Relaxed point defects in TeIn3Zr4Pt4 (P-43m)

Each is one defect in a periodic cell, named by the atoms that it adds and removes. Nearby atoms may have rearranged, and its site needn't be the most stable one. Unless it was free, the lattice is the bulk crystal's, which may come from another functional.

One In vacancy (In11Pt16Te4Zr16), relaxed in r2SCAN:
47
Lattice="6.3974 -6.3974 -6.3974 6.3974 6.3974 -6.3974 6.3974 6.3974 6.3974" pbc="T T T"
Pt 11.226 1.613 -8.01
In 9.585 -3.148 -6.394
Te 6.449 0.006 -6.403
Zr 9.665 0.052 -6.449
In 9.607 3.249 -6.401
Zr 12.795 3.199 -6.343
Pt 7.966 -4.785 -4.785
Pt 4.828 -1.613 -4.785
Pt 7.996 1.601 -4.826
Pt 11.196 4.826 -4.797
In 9.585 -0.003 -3.249
Zr 6.397 0.054 -3.199
Zr 3.199 3.199 -3.199
In 6.397 3.199 -3.199
Zr 9.596 3.199 -3.199
In 12.795 3.199 -3.199
Zr 6.397 6.343 -3.199
Zr 12.795 6.404 -3.199
In 16.005 6.401 -3.249
In 3.21 -0.003 -3.148
In 9.585 6.401 -3.148
Pt 7.966 -1.613 -1.613
Pt 4.798 1.601 -1.572
Pt 11.196 1.572 -1.601
Pt 7.996 4.797 -1.572
Pt 14.394 4.826 -1.601
Pt 11.218 7.979 -1.582
Zr 9.528 -0.052 -0.052
Zr 12.795 3.199 -0.054
Te 6.346 0.006 0.006
Te 12.743 -0.006 -0.006
In 9.607 3.148 0.003
Zr 6.397 3.199 0.007
Te 6.449 6.392 0.006
In 9.585 9.546 -0.003
Zr 12.795 9.596 -0.007
Zr 3.13 0.052 0.052
Zr 9.665 6.346 0.052
Pt 7.974 1.582 1.582
Pt 4.821 4.816 1.582
Pt 7.996 7.969 1.601
Pt 11.196 11.194 1.572
Zr 3.215 3.199 3.199
In 6.397 3.199 3.199
Zr 9.58 3.199 3.199
Zr 6.397 6.391 3.199
Pt 7.974 4.816 4.816
